Relaxed surfaces of La8PtTa6MoO32 (P1)

Miller indices refer to the conventional cell with roughly a = 11.3 Å, b = 7.5 Å, c = 7.8 Å, alpha = 90.0°, beta = 90.0°, gamma = 90.0°. A slab's termination, or an adsorbate's site, needn't be the most stable one. Unless it was free, the lattice is the bulk crystal's, which may come from another functional.

A (001) slab (16 La, 2 Mo, 64 O, 2 Pt and 12 Ta atoms), relaxed in r2SCAN with the first 43 atoms held:
96
Lattice="7.4516 0 0 0.1522 11.222 0 0 0 29.8662" pbc="T T F"
O 7.194 8.24 11.938
O 4.214 8.303 11.928
Ta 3.803 2.88 12.022
La 5.675 6.097 11.969
La 2.037 11.089 11.989
O 0.534 4.753 12.096
O 3.289 4.774 12.057
Ta 7.449 2.868 12.225
O 1.897 2.316 12.317
O 1.969 7.93 13.578
O 0.572 10.394 13.823
O 3.42 10.471 13.844
La 5.556 0.37 13.944
La 1.994 5.574 13.928
Pt 3.861 8.489 13.911
Ta 7.53 8.481 13.853
O 4.102 2.713 13.972
O 7.077 2.676 14.03
O 4.302 6.518 14.009
O 7.08 6.595 14.091
O 5.719 9.148 14.214
O 1.846 2.094 15.653
O 0.55 4.489 15.738
O 3.26 4.627 15.807
La 5.608 5.752 15.847
Ta 3.65 2.712 15.933
O 0.512 8.567 15.865
O 3.49 8.557 15.898
La 2.056 10.694 15.852
O 4.264 0.863 16.023
O 7.012 0.939 16.037
Mo 7.455 2.76 16.124
O 5.652 3.281 16.262
O 5.723 8.899 17.521
O 4.319 6.437 17.741
O 7.113 6.429 17.665
Ta 0.157 8.339 17.762
Ta 3.828 8.359 17.841
La 5.593 0.073 17.899
O 0.401 2.908 17.861
O 3.387 2.919 17.874
La 1.965 5.223 17.889
O 3.361 10.263 17.959
O 7.402 4.104 7.216
O 3.691 4.365 7.445
O 1.861 2.213 7.732
O 7.049 0.956 8.041
O 4.086 0.825 8.095
La 5.587 5.55 8.055
O 0.581 8.603 8.062
O 3.433 8.586 8.145
La 2.11 10.443 8.122
Mo 0.144 2.653 8.249
Ta 3.767 2.679 8.31
O 5.614 3.069 8.709
O 7.126 6.347 9.716
O 5.724 8.861 9.666
O 4.295 6.345 9.823
Ta 0.166 8.322 9.843
La 5.598 0.056 9.909
O 0.507 3.126 9.924
O 3.216 3.059 10.041
Ta 3.836 8.325 9.986
O 0.645 10.23 10.098
O 3.367 10.248 10.135
La 1.938 5.3 10.16
O 1.975 7.658 10.344
O 4.264 1.035 11.722
O 6.993 1.066 11.723
O 5.631 3.534 11.689
O 0.616 10.201 18.049
O 1.985 7.681 18.115
O 5.668 3.568 19.538
O 4.281 0.98 19.707
O 6.986 1.079 19.732
O 4.359 8.171 19.695
La 5.59 6.014 19.849
O 7.126 8.113 19.774
O 3.309 4.836 19.918
Ta 3.829 2.899 19.987
La 2.04 11.171 19.999
O 0.533 4.886 20.081
O 1.906 2.374 20.157
Ta 7.466 2.953 20.168
O 2.023 8.414 20.967
Ta 7.56 8.713 21.522
Pt 3.92 8.848 21.46
La 2.117 5.986 21.692
O 4.206 6.831 21.739
La 5.635 0.648 21.77
O 4.202 2.665 21.756
O 0.543 10.551 21.766
O 7.075 2.676 21.899
O 5.765 9.348 21.939
O 3.538 10.641 21.896
O 0.288 7.185 22.563

A (001) slab (16 La, 2 Mo, 64 O, 2 Pt and 12 Ta atoms), relaxed in r2SCAN with the first 44 atoms held:
96
Lattice="7.4516 0 0 0.1522 11.222 0 0 0 29.8837" pbc="T T F"
O 3.26 4.629 11.915
Ta 3.65 2.714 12.041
La 5.608 5.754 11.955
O 0.512 8.569 11.973
O 3.49 8.559 12.006
La 2.056 10.696 11.96
O 4.264 0.866 12.131
O 7.012 0.941 12.145
Mo 7.455 2.762 12.232
O 5.652 3.283 12.37
O 5.722 8.902 13.629
O 4.319 6.439 13.849
O 7.113 6.431 13.773
Ta 0.156 8.341 13.87
Ta 3.828 8.362 13.949
La 5.593 0.075 14.007
O 0.401 2.91 13.968
O 3.387 2.922 13.982
La 1.965 5.225 13.996
O 0.622 10.228 14.088
O 3.361 10.265 14.067
O 1.982 7.69 14.231
O 5.64 3.52 15.653
O 4.266 0.992 15.808
O 6.982 1.019 15.796
La 5.675 6.097 15.91
O 7.194 8.24 15.878
O 4.214 8.303 15.869
La 2.037 11.089 15.929
Ta 3.803 2.88 15.962
O 0.534 4.753 16.036
O 3.289 4.774 15.997
Ta 7.449 2.868 16.165
O 1.897 2.316 16.258
O 1.969 7.93 17.519
Ta 7.53 8.481 17.793
O 0.572 10.394 17.763
O 3.42 10.471 17.785
La 5.556 0.37 17.884
O 4.102 2.713 17.913
La 1.994 5.574 17.868
O 4.302 6.518 17.949
Pt 3.861 8.489 17.852
O 7.077 2.676 17.971
O 5.652 3.247 7.573
O 4.061 0.993 7.893
O 7.263 0.969 7.892
O 1.926 2.466 8.107
O 3.491 4.759 8.119
La 5.564 6.445 8.144
O 7.155 8.245 8.09
O 4.206 8.312 8.08
La 2.087 11.107 8.113
O 0.364 4.726 8.244
Ta 3.864 2.891 8.253
Ta 7.414 2.863 8.329
O 1.985 7.924 9.671
La 5.598 0.274 9.8
La 1.959 5.568 9.819
Ta 7.544 8.487 9.878
O 0.632 10.417 9.907
O 3.419 10.509 9.925
Pt 3.866 8.511 10.002
O 7.054 2.606 10.111
O 4.158 2.712 10.08
O 4.281 6.543 10.134
O 7.033 6.618 10.205
O 5.727 9.184 10.349
O 1.855 2.101 11.733
O 0.55 4.467 11.797
O 7.111 6.645 18.189
O 5.725 9.149 18.199
O 1.843 2.061 19.564
O 3.261 4.631 19.716
La 2.043 10.866 19.671
O 0.566 4.47 19.75
O 3.362 8.647 19.804
La 5.65 5.669 19.897
O 0.626 8.75 19.854
Ta 3.711 2.704 19.959
O 4.192 0.768 20.061
O 7.019 0.8 20.078
Mo 0.06 2.686 20.115
O 5.644 3.215 20.224
O 5.701 8.555 21.241
Ta 3.783 8.24 21.55
O 7.268 6.359 21.638
Ta 0.193 8.233 21.577
O 3.279 3.025 21.745
La 2.037 5.043 21.7
O 4.157 6.363 21.707
O 0.418 2.861 21.807
La 5.707 11.064 21.844
O 1.988 7.725 22.181
O 3.774 9.95 22.374
O 7.546 9.866 22.527

A (100) slab (8 La, 1 Mo, 32 O, 1 Pt and 6 Ta atoms), relaxed in r2SCAN with the first 13 atoms held:
48
Lattice="7.4516 0 0 0.0002 7.8326 0 0 0 26.6546" pbc="T T F"
O 6.928 3.083 12.313
O 4.15 3.001 12.39
O 4.167 6.733 12.471
O 6.961 6.658 12.479
La 5.523 0.961 12.812
La 5.456 4.839 13.156
La 1.842 2.92 13.335
La 1.813 6.881 13.685
O 3.137 1.049 14.135
O 0.382 1.089 14.156
O 3.108 4.8 14.281
O 0.398 4.73 14.419
O 5.487 0.705 15.389
O 3.225 2.924 8.465
La 1.866 4.823 8.455
O 0.466 2.828 8.554
O 3.206 6.812 8.656
O 0.512 6.912 8.688
La 1.965 1.015 8.798
O 5.483 3.31 9.943
O 5.569 6.316 10.194
Pt 3.659 2.908 10.445
Ta 7.221 2.953 10.352
O 0.401 4.835 10.374
O 4.006 0.894 10.515
O 3.22 4.851 10.498
Ta 3.758 6.748 10.5
Ta 7.393 6.792 10.505
O 7.035 0.926 10.6
O 1.775 2.438 11.003
O 1.828 7.124 11.189
O 5.499 5.32 15.71
Ta 3.562 1.057 16.022
Ta 7.357 1.204 16.009
Ta 3.618 4.916 16.138
O 0.202 6.844 16.142
O 3.336 6.893 16.14
O 4.06 2.982 16.151
O 6.891 3.035 16.179
Mo 0.076 5.012 16.201
O 1.752 1.454 16.449
O 1.739 4.558 16.702
La 5.474 6.92 17.831
O 4.142 0.994 17.93
O 6.83 0.979 17.908
O 4.136 4.936 18.045
O 6.876 4.935 17.982
La 5.46 2.952 18.155

A (1-10) slab (16 La, 2 Mo, 64 O, 2 Pt and 12 Ta atoms), relaxed in r2SCAN with the first 40 atoms held:
96
Lattice="7.8326 0 0 0.0035 13.3871 0 0 0 27.9499" pbc="T T F"
O 6.733 10.342 11.729
O 3.001 10.266 11.759
O 3.02 1.613 11.99
La 4.843 5.541 12.153
O 4.889 8.113 12.189
Ta 1.215 1.655 12.405
Mo 5.114 1.748 12.352
La 0.979 5.2 12.351
Ta 6.833 8.463 12.366
La 4.839 11.62 12.436
Pt 2.903 8.374 12.463
O 0.92 8.722 12.658
La 0.962 11.368 12.679
O 6.85 1.84 12.767
O 6.95 6.613 13.012
O 2.835 6.472 13.175
O 4.643 3.311 13.534
O 1.307 3.154 13.697
O 4.727 0.597 13.753
O 1.085 0.368 13.883
O 3.083 11.716 14.13
O 6.658 11.873 14.066
O 6.513 9.043 14.248
O 3.205 8.834 14.38
O 5.014 5.661 14.89
O 0.858 5.555 14.961
O 0.929 10.4 15.121
La 6.878 0.753 15.34
O 6.864 3.459 15.276
Ta 4.923 3.777 15.383
Ta 2.845 10.381 15.535
Ta 6.754 10.542 15.523
La 2.917 0.475 15.555
Ta 1.012 3.72 15.602
La 6.89 7.048 15.573
La 2.934 6.779 15.704
O 2.962 4.023 15.762
O 4.857 10.545 15.945
O 4.797 1.959 16.1
O 1.046 1.852 16.205
O 6.592 4.898 8.009
O 6.638 7.964 8.018
O 2.95 7.741 8.055
O 3.026 4.638 8.194
O 5.034 1.439 8.508
O 1.002 1.388 8.571
O 1.165 11.122 9.032
O 6.943 12.806 8.962
Ta 6.709 6.405 9.133
La 6.927 9.853 9.12
La 6.917 3.13 9.217
Ta 2.8 6.232 9.189
O 4.892 11.148 9.167
O 0.882 6.156 9.251
La 3.023 9.587 9.268
Ta 1.054 13.08 9.328
Ta 5.034 13.14 9.258
O 3.041 13.132 9.359
La 2.94 2.874 9.488
O 4.822 6.399 9.704
O 7.091 7.977 10.526
O 2.574 7.803 10.615
O 6.84 4.998 10.733
O 2.859 4.852 10.845
O 0.812 2.802 10.949
O 5.055 2.821 10.887
O 5.269 0.157 11.101
O 0.826 13.345 11.186
O 2.546 11.997 16.835
O 7.041 12.202 16.755
O 2.781 9.156 17.014
O 7.019 9.328 16.969
O 0.9 7.04 17.219
O 5.038 7.224 17.152
O 5.228 4.337 17.262
O 0.65 4.172 17.404
O 2.966 1.048 18.233
O 3.048 5.778 18.173
La 4.846 9.394 18.356
La 4.757 2.553 18.57
O 4.869 12.2 18.609
Ta 6.821 12.413 18.633
La 0.981 9.05 18.689
Pt 2.863 12.382 18.719
O 6.606 1.043 18.762
La 0.927 2.178 18.752
Ta 1.258 5.709 18.768
O 6.869 5.893 18.81
Mo 5.096 5.968 18.764
O 0.883 12.804 18.975
O 6.937 10.683 19.32
O 2.824 10.558 19.387
O 4.787 7.429 19.738
O 1.355 4.095 19.828
O 4.742 4.537 19.812
O 1.227 7.181 19.906

A (01-1) slab (16 La, 2 Mo, 64 O, 2 Pt and 12 Ta atoms), relaxed in r2SCAN with the first 40 atoms held:
96
Lattice="10.811 0 0 -0.1025 11.2226 0 0 0 25.6404" pbc="T T F"
La 9.958 0.49 10.844
Ta 7.146 2.704 10.811
Ta 1.809 2.824 10.78
La 4.503 5.088 10.789
O 9.67 9.089 10.914
O 4.293 7.664 10.966
O 7.464 0.787 11.17
O 2.075 4.743 11.223
O -0.055 6.548 11.807
O 0.168 2.616 11.872
O 5.527 2.934 11.89
Ta 5.911 8.307 11.929
O 5.323 10.156 11.864
Ta 0.306 8.461 12.021
La 3.069 11.098 12.1
La 8.521 5.597 12.176
O 2.883 2.269 12.368
O 8.25 3.239 12.375
O 6.188 6.417 12.389
O 0.794 10.305 12.422
O 9.443 0.689 13.218
O 1.923 7.879 13.24
O 7.288 8.845 13.247
O 3.946 4.73 13.3
La 7.145 0.069 13.489
Pt 9.795 2.669 13.511
La 1.592 5.406 13.47
Ta 4.357 2.817 13.573
O 4.836 0.928 13.742
O 4.598 8.247 13.735
O 10.007 8.443 13.7
O 10.171 4.637 13.783
O 8.059 6.375 14.412
O 2.698 10.21 14.403
O 0.484 1.998 14.642
Mo 3.066 8.386 14.646
O 5.877 3.457 14.653
La 5.696 5.921 14.827
Ta 8.388 8.265 14.826
La 0.178 10.775 14.797
O 9.19 4.233 7.351
O 0.094 1.443 7.601
O 7.775 7.852 7.787
O 2.276 9.182 7.882
La 2.32 0.139 8.174
La 7.469 5.607 8.217
O 4.533 0.868 8.256
Ta 10.089 2.917 8.302
O 10.418 8.297 8.381
O 5.012 8.718 8.449
O 5.276 4.601 8.549
Pt 5 2.718 8.678
O 6.78 2.063 8.868
O 2.948 6.508 8.999
O 8.444 10.276 8.991
Mo 8.846 8.493 9.08
Ta 3.369 8.389 9.215
O 0.634 3.76 9.259
La 5.983 10.613 9.394
O 3.19 2.971 9.45
La 0.76 6.255 9.529
O 9.042 2.443 9.769
O 8.939 6.584 9.766
O 3.44 10.278 9.989
O 1.454 0.98 10.24
O 7.141 4.571 10.352
O 7.017 8.466 10.463
O 1.541 8.281 10.571
O 3.183 2.639 15.068
O 8.581 2.756 15.068
O 3.265 6.752 15.474
O 8.673 10.053 15.468
O 6.678 0.706 15.798
O 1.325 4.712 15.789
O 1.277 8.656 15.916
O 6.662 8.026 15.955
La 4.082 0.635 16.134
La 9.441 4.769 16.089
Ta 1.383 2.708 16.4
Ta 6.792 2.722 16.394
O 9.465 7.425 16.379
O 4.051 9.257 16.352
O 1.749 0.793 16.513
O 7.132 4.641 16.564
O 5.155 2.429 17.158
O 10.548 2.995 17.151
Ta 0.09 8.251 17.285
Ta 5.431 8.455 17.314
La 2.654 5.541 17.619
La 8.052 11.136 17.585
O 7.892 2.061 17.789
O 2.459 3.374 17.813
O 10.19 9.801 17.95
O 4.744 6.896 17.977
O 0.899 6.98 18.346
O 6.236 9.729 18.359
